Relaxed surfaces of CaGeO3 (I41/a)

Miller indices refer to the conventional cell with roughly a = 12.5 Å, c = 12.4 Å. A slab's termination, or an adsorbate's site, needn't be the most stable one. Unless it was free, the lattice is the bulk crystal's, which may come from another functional.

A (103) slab (48 Ca, 48 Ge and 144 O atoms), relaxed in r2SCAN with the first 116 atoms held:
240
Lattice="12.5191 0 0 -6.2596 19.77 0 0 0 29.0409" pbc="T T F"
O -3.637 16.032 11.746
O 6.8 2.044 11.759
O 6.741 5.79 11.832
O 2.088 8.958 11.79
Ca 0 8.026 11.913
Ca 6.26 8.026 11.913
Ge -3.13 17.911 11.913
Ca 3.13 17.911 11.913
O -2.088 7.093 12.037
O 5.778 10.261 11.995
O 3.637 0.02 12.081
O 5.72 14.008 12.068
O 3.512 12.096 12.223
Ge -6.074 19.406 12.313
O 2.601 5.138 12.402
Ge -3.13 14.455 12.403
Ca 3.13 14.462 12.379
O 0.54 15.013 12.399
Ca 0.043 19.394 12.436
O -1.389 17.382 12.472
O 8.348 8.703 12.566
O -0.327 12.536 12.665
O 5.279 18.173 12.654
Ca 1.573 10.968 12.847
O 2.622 2.475 12.889
Ca 7.832 10.947 12.91
Ge -1.545 11.202 12.866
Ge 4.714 11.147 13.034
O 2.283 19.766 12.954
O 4.871 3.993 13.107
O -0.481 9.873 13.176
Ge 6.074 2.646 13.304
O 8.097 13.623 13.305
Ca -0.043 2.582 13.41
O -0.981 4.738 13.43
Ge 9.389 7.543 13.381
Ca 3.13 7.55 13.358
O 10.236 1.975 13.606
O -1.837 14.588 13.622
O 0.833 0.445 13.702
O 2.748 16.459 13.659
O -3.659 17.885 13.719
O 0.833 7.003 13.8
O 6.587 15.843 13.754
O 5.426 1.17 13.941
Ge 3.13 4.086 13.871
Ca 9.389 4.086 13.871
Ge 0 13.971 13.871
Ge 6.26 13.971 13.871
O 5.426 7.728 14.039
O 3.659 10.058 14.022
O 5.932 12.1 13.987
O 8.542 6.198 14.135
O -2.748 11.484 14.082
O 1.837 13.355 14.119
O 7.24 3.435 14.311
Ca 6.303 5.591 14.331
Ca 3.13 0.623 14.383
Ge 9.389 0.63 14.36
Ge 0.185 5.527 14.437
O 4.422 14.32 14.436
O 1.389 4.18 14.634
O 0.481 18.07 14.565
Ge -4.714 16.796 14.708
O -2.283 8.177 14.787
Ca 4.687 16.996 14.831
O 3.637 5.698 14.852
Ge 1.545 16.741 14.875
Ca -1.573 16.975 14.894
O 7.24 9.77 15.087
O 0.327 15.407 15.076
O 4.171 19.24 15.175
O 3.659 3.035 15.339
Ca -0.043 8.549 15.305
O 1.389 10.561 15.269
O -0.54 12.93 15.342
Ge 3.13 13.488 15.338
Ge 6.074 8.537 15.428
Ca -3.13 13.48 15.362
O -3.512 15.847 15.518
O 8.348 1.08 15.705
O 2.622 8.153 15.66
O 6.8 13.935 15.673
O 6.741 17.681 15.746
Ca 0 0.147 15.828
Ca 6.26 0.147 15.828
Ca -3.13 10.032 15.828
Ge 3.13 10.032 15.828
O -0.481 2.383 15.909
O -0.54 6.129 15.982
O 3.637 11.911 15.995
O -2.088 18.985 15.951
O 9.771 4.217 16.137
Ge 0.185 11.528 16.227
Ge 3.13 6.576 16.317
Ca 9.389 6.584 16.293
O 6.8 7.134 16.313
O 2.601 17.03 16.317
O 4.871 9.504 16.387
Ca 6.303 11.516 16.351
O 2.088 0.824 16.481
O 5.932 4.657 16.579
O -0.981 10.295 16.569
Ca 1.573 3.069 16.824
Ca 7.832 3.089 16.762
Ge 4.714 3.324 16.781
O 2.622 14.367 16.804
Ge 10.974 3.269 16.948
O 8.542 11.888 16.869
O 4.871 15.885 17.021
O 5.778 1.994 17.09
O 1.837 5.745 17.219
Ge 6.074 14.537 17.218
Ca -0.043 14.474 17.324
Ge -3.13 19.434 17.296
Ca 3.13 19.442 17.272
Ca 4.355 16.887 7.368
O 3.812 19.059 7.417
O -0.521 18.201 8.047
O 4.237 14.829 8.205
O 3.462 0.354 8.271
Ca 3.081 2.571 8.597
O 2.437 16.736 8.589
O -0.2 0.847 8.809
Ca 1.581 18.851 8.788
Ge 4.728 19.343 8.854
O 5.833 17.915 8.974
Ge -1.594 19.072 9.011
O 2.131 7.817 9.106
O -1.795 11.885 9.065
Ca -4.7 19.162 9.142
O 7.678 1.5 9.235
Ge 3.118 15.367 9.423
O 8.444 10.254 9.453
O 5.282 12.56 9.638
Ca -3.05 15.602 9.58
O 2.69 4.473 9.667
O 3.985 9.88 9.702
Ca 6.125 10.559 9.684
O 8.659 6.141 9.787
O -0.992 8.939 9.75
Ge -0.744 10.591 9.757
Ca 3.117 11.969 9.837
O 7.257 14.863 9.794
O 10.904 2.922 9.882
O 6.456 3.943 9.853
O -2.76 17.93 10.01
Ge 6.281 2.068 10.076
Ge -3.316 11.723 10.109
O 2.148 14.034 10.115
O 5.639 0.23 10.18
O 1.844 1.493 10.225
Ge -0.143 2.085 10.182
O 0.709 11.374 10.206
O -0.933 15.602 10.18
O 3.573 19.423 10.157
Ca 9.412 8.192 10.272
Ge 3.088 8.502 10.358
O 4.395 2.474 10.471
Ge 6.417 13.531 10.491
Ca -0.07 13.578 10.492
Ge 7.774 4.948 10.693
O 0.424 6.134 10.737
Ge 1.57 4.881 10.925
Ca 4.636 5.049 10.941
O 7.625 12.201 10.852
O -2.655 13.525 10.94
O 3.938 15.968 10.896
Ca 10.916 5.003 10.959
O 4.242 7.382 11.149
Ca 9.3 1.698 11.171
O 0.502 3.476 11.237
Ca 6.141 16.502 11.153
O 0.995 17.648 11.162
O -2.294 10.81 11.328
O -4.886 18.446 11.349
Ge 3.149 1.606 11.444
O 11.939 1.003 11.526
Ge -0.178 16.444 11.48
O 8.934 3.983 11.572
O 4.382 6.748 17.518
O 8.964 8.571 17.593
O 0.798 18.766 17.645
O 0.493 8.031 17.719
O 2.725 10.097 17.705
O 0.838 12.331 17.662
Ge 3.155 16.084 17.676
O 9.838 2.196 17.831
Ge 6.178 6.021 17.787
O 5.244 13.14 17.829
O -0.335 4.131 17.884
Ge 0.018 6.083 17.879
O -2.002 13.561 17.862
O 11.71 0.089 17.987
O 3.473 3.491 18.02
O -3.952 18.048 17.98
O 7.955 5.412 18.063
Ca 3.143 12.422 18.128
Ca -3.203 15.909 18.069
O -0.936 16.473 18.096
O 7.172 15.454 18.156
O -1.646 6.547 18.298
Ge -3.291 12.372 18.431
O 1.575 15.809 18.537
Ca 6.37 17.681 18.465
O 4.076 0.323 18.641
Ge 0.498 17.326 18.591
Ca 4.791 8.904 18.686
Ge 1.612 8.964 18.726
Ca -1.583 8.743 18.79
O 3.594 17.518 18.76
Ge 7.815 8.444 18.903
O 6.385 7.358 18.96
O 5.42 4.928 19.123
O 6.865 9.876 19.062
Ca 6.28 0.695 19.182
Ca 3.013 5.776 19.231
O -2.423 11.019 19.171
O 7.613 2.707 19.254
Ca -0.504 11.84 19.445
O 0.964 2.029 19.528
Ge 9.388 2.256 19.549
O 0.785 5.739 19.528
O 2.854 8.088 19.548
O -4.212 13.351 19.496
O 8.752 0.451 19.561
Ge 12.242 0.745 19.551
O 0.517 9.959 19.639
Ca 3.235 1.985 19.715
Ge 8.688 5.571 19.694
O 9.824 4.175 19.888
O 8.855 7.339 20.031
Ge 6.384 3.808 20.088
Ca -0.387 3.942 20.108
O 0.929 18.025 20.168
O 10.954 1.867 20.336
Ge 2.776 18.481 20.326
O 6.342 19.061 20.385
O 5.305 2.565 20.612
O 7.472 4.944 20.893

A (301) slab (48 Ca, 48 Ge and 144 O atoms), relaxed in r2SCAN with the first 98 atoms held:
240
Lattice="12.5191 0 0 -6.2596 19.5728 0 0 0 28.3435" pbc="T T F"
O 0.481 10.586 11.743
O -3.977 14.071 11.736
O -0.481 4.102 11.862
O 5.279 8.676 11.861
O -1.837 18.288 11.948
O 2.622 1.083 11.977
Ge 6.074 1.498 12.144
Ca -0.043 1.604 12.08
O 7.648 7.378 12.136
Ca -3.13 16.232 12.106
Ge 3.13 16.255 12.098
O 4.422 17.476 12.222
O 3.659 3.537 12.518
Ca 1.573 5.022 12.541
O 0.833 13.742 12.543
Ca 7.832 4.96 12.562
O -2.088 11.979 12.647
Ge -1.545 5.147 12.739
O 6.8 16.256 12.656
Ge 4.714 4.98 12.796
O 7.24 2.511 12.926
O 4.171 11.205 12.909
O -5.932 18.936 13.03
O 3.512 6.198 13.069
Ge 6.445 8.344 13.096
Ca 0.043 8.467 13.083
Ge -3.13 13.327 13.086
Ca 3.13 13.303 13.094
O 5.426 13.986 13.267
O 4.871 1.312 13.493
O 9.897 8.115 13.481
O 2.283 8.988 13.451
O 0.327 17.617 13.476
O 2.748 19.381 13.467
Ge 3.13 2.076 13.58
Ca 9.389 2.076 13.58
Ca 0 11.863 13.58
Ca 6.26 11.863 13.58
O 1.389 2.84 13.668
O 9.771 4.344 13.694
O -0.327 6.108 13.685
O -2.283 14.737 13.71
O 2.622 15.61 13.68
O 7.093 9.739 13.894
O 5.932 4.789 14.131
Ca -3.13 10.422 14.067
Ge 3.13 10.398 14.075
Ca -0.043 15.258 14.078
Ge 6.074 15.381 14.065
O -3.512 17.527 14.092
O 11.538 1.641 14.235
O 8.348 12.521 14.252
Ge 1.545 18.578 14.422
Ge -4.714 18.745 14.365
O 5.72 7.469 14.505
O 2.088 11.746 14.514
O 2.601 0.616 14.643
O -0.833 9.983 14.618
Ca -1.573 18.703 14.62
Ca 4.687 18.765 14.599
O 8.097 6.249 14.939
Ge 0.185 2.654 15.017
O 4.871 16.347 15.025
Ca 6.303 2.548 15.081
Ca 3.13 7.493 15.055
Ge 9.389 7.47 15.063
O 3.637 3.07 15.184
O 1.837 5.437 15.213
O 6.741 0.051 15.299
O 7.24 15.049 15.3
O 3.977 9.654 15.425
O -0.481 13.139 15.418
O 0.54 7.808 15.508
O 2.601 17.598 15.518
O -0.54 4.203 15.607
Ge 0 6.006 15.557
Ge 6.26 6.006 15.557
O 3.659 13.986 15.597
Ca -3.13 15.792 15.557
Ge 3.13 15.792 15.557
O 8.542 2.357 15.69
O -5.778 18.445 15.697
O 5.778 11.961 15.815
O -0.981 16.535 15.814
O -1.837 6.574 15.901
O 8.882 8.942 15.931
Ca 6.216 9.463 16.034
Ge 3.13 4.541 16.052
Ca 9.389 4.518 16.06
Ge -0.185 9.357 16.098
O 1.389 15.237 16.09
O 4.422 5.762 16.175
O 0.833 2.028 16.497
O -2.601 11.395 16.471
Ca 1.573 12.819 16.516
Ca 7.832 12.881 16.495
O 10.431 0.265 16.601
O 6.8 4.542 16.61
O 5.884 16.793 7.444
Ca 9.629 0.208 7.579
O -1.431 18.478 7.569
O -0.213 15.927 7.667
O 1.839 5.326 7.911
O 11.362 1.095 8.145
O -4.954 19.371 8.261
Ge -1.317 16.985 8.443
Ca -4.707 17.285 8.505
O 4.241 3.957 8.676
O 3.599 15.297 8.659
Ge 4.767 16.653 8.711
Ca 1.632 16.484 8.768
O 3.525 17.952 8.835
O 10.451 3.558 8.907
Ge 3.191 5.343 9.013
Ca 5.808 0.33 9.141
O 8.404 1.334 9.094
Ca 9.55 5.612 9.139
O -0.853 6.293 9.052
O 0.358 11.041 9.122
O -2.749 16.198 9.117
Ge 0.138 0.642 9.172
Ca 0.166 4.177 9.222
O 4.146 6.727 9.499
O 6.586 9.888 9.541
O -3.538 11.758 9.521
Ca -2.959 13.881 9.541
O 3.637 0.248 9.634
O 4.793 13.107 9.649
Ca 6.135 3.977 9.733
O 8.6 7.483 9.818
O -0.161 17.726 9.76
Ge 9.362 2.636 9.915
Ge 3.24 13.887 9.851
O 1.485 14.568 9.851
O 0.801 2.066 9.954
Ca 6.252 7.74 10.006
Ca 3.105 2.52 10.142
O 5.958 16.524 10.128
O 2.82 9.719 10.188
O -1.066 13.399 10.349
O 8.295 4.023 10.362
O 2.223 4.688 10.392
Ge 1.551 10.879 10.366
Ge 7.753 10.867 10.368
Ge -0.691 7.118 10.515
Ca -1.526 11.043 10.527
O 5.444 2.109 10.646
Ca 4.718 10.933 10.584
O 5.696 19.252 10.619
O 2.563 12.365 10.689
O -1.56 8.598 10.963
Ge 0.188 14.326 11.043
O -4.42 17.92 10.991
Ca 3.121 19.224 11.014
Ca 6.224 14.176 11.115
Ge -3.144 19.171 11.127
O 1.881 17.157 11.249
O 10.033 1.826 11.331
O 0.798 7.114 11.372
Ca 3.109 7.868 11.358
Ge 9.178 8.109 11.387
O 6.743 11.901 11.375
O 3.737 14.812 11.356
O 5.804 5.233 11.48
O 10.329 6.228 11.479
O 8.779 9.86 11.516
O 0.529 19.527 11.529
Ge -0.003 17.69 11.599
Ge 6.242 17.719 11.579
O -0.558 15.9 11.654
Ge 4.686 12.99 16.63
Ge -1.58 12.845 16.724
O -2.039 19.034 16.913
Ca 3.105 1.494 16.955
O 6.546 7.241 16.975
O 0.967 10.341 16.982
Ge 0.2 16.233 17.011
Ca 6.375 16.379 17.005
Ge 9.41 1.642 17.082
O -2.794 14.046 17.052
O 5.34 2.253 17.295
O -1.405 9.185 17.398
Ca 3.131 9.911 17.432
O 3.714 15.994 17.399
Ca 0.031 0.125 17.546
O 0.269 5.948 17.495
O 2.75 7.728 17.48
Ge -3.168 9.907 17.53
O 5.91 13.994 17.536
O -3.881 16.751 17.549
Ca 6.297 0.181 17.578
O 2.515 3.895 17.577
O 7.553 10.705 17.638
O 3.519 12.155 17.629
O 10.51 2.879 17.653
Ca 0.01 3.67 17.844
O 0.797 17.604 17.904
Ge 6.134 3.651 18.05
O 9.024 5.868 18.003
Ca 3.039 18.252 18.008
O -0.46 12.558 18.094
Ge -3.035 18.208 18.141
O 8.372 0.744 18.167
Ca -1.684 7.127 18.327
O -0.433 15.195 18.262
Ge 1.498 6.981 18.438
Ge 7.783 7.019 18.362
O -4.174 19.514 18.44
O 5.145 9.545 18.534
Ca 4.772 6.949 18.61
O 8.886 8.471 18.552
O 5.5 17.806 18.731
O 4.861 4.645 18.831
O 1.952 14.094 18.843
Ca -2.765 15.251 19.024
Ge 3.15 15.405 18.989
O 7.416 3.141 19.051
Ca -0.206 10.371 19.093
Ge 6.412 10.589 19.056
O -2.581 10.899 19.097
O 0.406 8.054 19.243
Ge 6.179 13.841 19.308
Ge 3.154 4.173 19.389
O 7.978 13.197 19.358
O -2.016 17.478 19.392
O 2.522 5.95 19.462
Ge 0.252 13.564 19.456
O 5.558 12.133 19.56
O 6.87 15.509 19.57
O 6.704 6.969 19.667
O 4.445 14.444 19.82
Ca 3.229 12.455 19.889
O 2.531 16.716 19.88
Ca 0.072 16.681 19.982
O 1.024 12.053 20.096
Ge -3.734 11.726 20.185
Ge 6.043 17.002 20.163
O 7.492 10.498 20.439
O -0.639 14.489 20.607
O 6.072 17.413 21.736

A (114) slab (64 Ca, 64 Ge and 192 O atoms), relaxed in r2SCAN with the first 155 atoms held:
320
Lattice="17.7047 0 0 -8.8524 18.7529 0 0 0 29.0162" pbc="T T F"
O -0.319 14.147 11.716
O 15.845 0.403 11.77
O 14.219 6.754 11.826
O 8.096 13.215 11.802
O 3.247 6.5 11.942
O 2.351 9.424 11.872
Ca 4.426 8.461 11.968
Ge 13.279 8.461 11.968
O 5.606 10.422 11.994
Ge 0 17.837 11.968
Ca 8.852 17.837 11.968
O 0.756 3.707 12.134
O 6.502 7.498 12.065
O 12.338 10.168 12.11
O 9.172 2.775 12.22
O -1.179 11.089 12.227
O -6.993 16.519 12.166
Ca 5.497 0.142 12.372
Ge -1.251 9.366 12.377
Ca 7.721 9.461 12.352
O -4.418 13.804 12.386
Ge 14.268 0.237 12.464
O 6.286 2.355 12.451
O 9.793 11.216 12.476
O 5.285 13.264 12.608
O -4.107 16.704 12.609
Ge -2.213 5.862 12.698
Ge 6.639 5.862 12.698
Ca -2.213 15.23 12.721
Ca 6.639 15.247 12.674
O 1.658 18.584 12.682
O 2.075 11.946 12.752
O 0.877 0.909 13.038
O 9.712 8.44 12.997
O -2.964 9.175 12.955
O 7.853 0.236 13.107
O 3.549 1.169 13.129
Ge 7.863 2.053 13.098
Ca 16.634 2.184 13.085
Ca -3.295 11.618 13.105
O 10.315 13.813 13.099
Ge 5.678 11.677 13.184
O 14.937 4.292 13.333
O 12.279 4.873 13.252
O -0.008 16.555 13.346
O 5.182 17.38 13.256
Ca 4.426 3.263 13.427
Ge 13.279 3.263 13.427
Ca 0 12.64 13.427
Ge 8.852 12.64 13.427
O 11.62 2.235 13.522
O 0.008 8.724 13.508
O 14.278 1.653 13.602
O 12.522 7.9 13.598
O 5.304 5.358 13.725
O 1 6.291 13.747
Ge -5.678 13.603 13.67
Ca 3.295 13.661 13.749
Ca 9.923 4.342 13.769
Ge 0.989 4.474 13.756
O 7.975 5.617 13.816
O 7.39 11.467 13.755
O 2.964 16.104 13.899
O 7.993 16.84 13.857
Ca 2.213 10.049 14.133
O -2.075 13.334 14.102
Ge 2.213 0.665 14.157
Ge 11.065 0.665 14.157
O -1.658 6.696 14.172
O 4.107 8.576 14.245
Ca 11.065 10.033 14.18
O -5.285 12.016 14.246
O 2.566 4.172 14.403
Ge 12.289 6.29 14.39
O 7.912 14.064 14.378
Ca 3.356 6.385 14.482
O 4.418 11.475 14.469
Ca 9.984 15.819 14.502
Ge 1.251 15.914 14.477
O -0.319 3.752 14.634
O 1.179 14.191 14.627
O 8.096 2.82 14.72
O 6.993 8.761 14.688
O 5.366 15.112 14.744
O -6.502 17.782 14.79
O 5.606 0.027 14.912
Ge 0 7.442 14.886
Ca 8.852 7.442 14.886
O -5.606 14.858 14.86
Ca -4.426 16.819 14.886
Ge 4.426 16.819 14.886
O -2.351 15.855 14.983
O 3.486 18.525 15.028
O 16.525 0.694 15.145
O 10.712 6.124 15.084
O 0.319 11.132 15.138
O 9.608 12.064 15.052
O 13.286 3.409 15.304
Ca -3.356 8.5 15.29
Ge 7.601 17.724 15.295
Ca -1.131 17.818 15.27
O 9.793 0.82 15.394
Ge 5.415 8.595 15.382
O -2.566 10.712 15.369
O 5.285 2.868 15.526
O 13.598 6.308 15.527
Ca -2.213 4.835 15.639
Ca 6.639 4.852 15.592
O 1.658 8.189 15.6
Ge -2.213 14.22 15.616
Ge 6.639 14.22 15.616
O 2.075 1.551 15.67
O 0.859 16.797 15.915
O 5.888 17.533 15.873
Ca 14.41 1.223 16.023
O 10.315 3.418 16.017
O -1 8.593 16.025
O 9.73 9.267 15.956
O 12.401 9.527 16.047
Ge -0.989 10.41 16.016
Ca 7.782 10.542 16.003
Ge 5.678 1.282 16.102
O 5.182 6.984 16.174
O 3.427 13.231 16.17
Ca 0 2.245 16.345
Ge 8.852 2.245 16.345
O -0.008 6.16 16.264
Ca -4.426 11.621 16.345
Ge 4.426 11.621 16.345
O 6.084 12.65 16.251
O 2.768 10.592 16.44
O 8.86 17.082 16.426
O 5.426 10.011 16.52
O 3.67 16.258 16.516
Ge 12.027 3.208 16.588
O -3.549 13.715 16.644
O 7.39 1.071 16.673
Ca 3.295 3.266 16.667
Ca 1.071 12.7 16.687
Ge 9.842 12.831 16.674
O -0.877 13.975 16.734
O 9.852 14.649 16.665
O 2.964 5.709 16.817
O 7.993 6.445 16.775
O 15.629 2.938 17.02
Ge 2.213 9.022 17.075
Ge 11.065 9.022 17.075
O 7.194 15.053 17.09
Ca -6.639 18.407 17.051
Ca 2.213 18.39 17.098
O 12.419 1.621 17.164
O -4.745 16.934 17.164
O 7.912 3.669 17.296
O 11.419 12.529 17.321
Ge 3.437 14.647 17.308
Ca 8.218 16.665 7.265
O -8.534 18.683 7.394
Ge 9.656 6.636 7.919
O 9.536 8.55 7.977
O -5.658 18.139 8.056
O 6.88 15.244 8.182
O -4.826 10.569 8.343
Ca -5.12 15.81 8.251
Ca 11.144 12.107 8.446
O -7.537 16.285 8.518
Ge -7.361 18.083 8.541
O -0.948 17.997 8.594
O 8.343 5.801 8.676
O 11.22 6.39 8.675
O -4.909 13.578 8.723
O -1.907 10.789 8.757
Ca 11.816 8.627 8.897
O 6.812 8.818 8.915
O -3.508 17.271 8.896
O 6.831 17.836 8.887
Ca 16.913 1.251 9.106
O 14.493 2.034 9.078
O 7.951 2.44 9.138
Ca -0.095 9.781 9.209
O 9.213 13.092 9.166
Ca 4.937 18.746 9.248
Ge 4.451 0.079 9.255
O 3.927 1.727 9.261
Ge 8.49 9.214 9.297
O 1.014 14.248 9.28
O 4.348 5.855 9.439
Ge -3.489 10.691 9.433
O -2.039 15.063 9.369
Ge 7.79 0.768 9.535
O 0.577 3.043 9.479
Ge -1.891 16.759 9.507
O 14.258 4.983 9.603
Ca 6.435 6.671 9.645
Ge 6.642 16.181 9.601
Ca 5.579 10.659 9.669
O 6.269 12.73 9.667
Ca -0.851 13.091 9.722
O 10.491 10.213 9.8
Ca -2.34 6.943 9.907
O 0.965 0.078 10.04
O 6.105 0.714 10.127
Ge 7.91 12.538 10.145
Ca 5.539 3.054 10.17
Ge 14.537 3.358 10.205
O 1.374 5.584 10.23
O -3.711 8.973 10.236
O 7.953 10.703 10.221
O 0.841 11.322 10.161
O 3.604 11.494 10.214
Ca 8.683 4.232 10.364
Ca 4.307 13.691 10.355
O -5.365 15.305 10.433
O 5.071 16.043 10.412
Ge -4.726 13.518 10.511
Ge 0.094 4.261 10.602
Ge 3.204 5.337 10.628
O 8.845 8.014 10.56
O -3.516 12.087 10.592
Ca 9.861 14.844 10.633
O 9.08 0.452 10.706
O 11.434 12.606 10.735
Ca 12.324 5.426 10.839
O -5.204 18.283 10.783
O 16.141 3.254 10.923
O -0.85 8.5 10.869
Ge 1.061 14.889 10.865
O 7.858 15.987 10.873
O 1.088 16.702 10.936
Ca 2.265 1.786 11.019
O 11.81 7.719 11.04
O 3.59 3.739 11.221
O 6.781 4.949 11.163
Ge 2.221 11.109 11.211
O 12.954 0.242 11.281
Ge 11.007 10.985 11.281
O -1.607 17.153 11.254
Ca 10.988 1.604 11.368
O 13.16 3.198 11.437
O -0.98 5.782 11.392
O 10.101 5.681 11.598
O 2.659 14.598 11.6
Ge -5.423 16.705 11.553
Ca 1.119 7.378 11.749
Ge 10.109 7.42 11.663
Ca 3.255 16.807 11.751
O 4.307 0.967 17.192
Ge 1.292 5.513 17.438
O 5.317 4.659 17.491
O 8.428 12.359 17.546
Ca -5.432 14.745 17.519
O 1.228 3.79 17.584
Ca 9.927 5.447 17.629
O 11.275 7.376 17.625
O -0.993 11.059 17.645
O -1.79 17.179 17.623
O 12.093 4.527 17.688
Ge 8.863 15.873 17.692
O 9.555 1.522 17.826
Ge 4.507 6.349 17.794
Ca 0.044 15.869 17.797
O 3.485 8.123 17.896
O 0.235 0.648 17.963
O -2.314 5.468 18.037
Ca 13.252 6.36 17.953
O 1.855 14.484 18.003
O -2.983 8.546 18.111
O 7.563 9.047 18.075
Ca -0.985 7.357 18.185
Ca 5.499 16.796 18.239
Ge 7.628 7.315 18.269
O 0.938 9.236 18.308
O 4.622 11.632 18.27
Ge -3.388 16.903 18.304
O 4.775 14.6 18.384
Ge 6.483 3.689 18.477
O 11.059 10.031 18.487
Ca 6.477 13.144 18.475
Ge 15.533 3.745 18.627
O -7.292 16.475 18.56
O 5.854 7.114 18.739
Ca 5.448 9.335 18.743
O -3.505 11.43 18.711
Ca -2.332 13.392 18.672
Ca 7.932 0.336 18.823
O 6.177 1.971 18.84
O 0.935 6.453 18.837
Ge -2.559 10.049 18.815
O 1.779 11.635 18.832
O 7.795 16.697 18.886
O 0.847 17.632 18.919
O 3.607 17.765 18.869
O 15.206 0.163 18.958
Ge 4.495 1.092 18.963
O 3.69 2.771 19.017
O -3.502 15.327 19.034
Ge 0.122 10.963 19.146
Ge 8.042 18.553 19.063
O 8.639 6.381 19.307
O 2.789 0.374 19.355
O 3.671 5.813 19.358
O -3.442 18.352 19.424
Ca 13.117 1.253 19.536
O 14.109 3.265 19.484
O -0.764 3.404 19.576
Ge 3.392 11.383 19.639
Ca 1.293 2.665 19.791
O -0.4 12.538 19.762
Ca 2.446 7.708 19.906
O -1.121 9.783 19.856
Ge 2.249 17.558 20.048
Ge 4.089 4.227 20.115
O 5.897 4.262 20.088
O 3.595 9.738 20.131
Ge -6.967 17.646 20.118
Ca 1.759 13.922 20.314
O -8.538 18.531 20.465
O 3.514 12.663 20.732
O 2.066 16.013 20.783
O 11.412 0.315 20.853
O 2.86 3.929 21.237
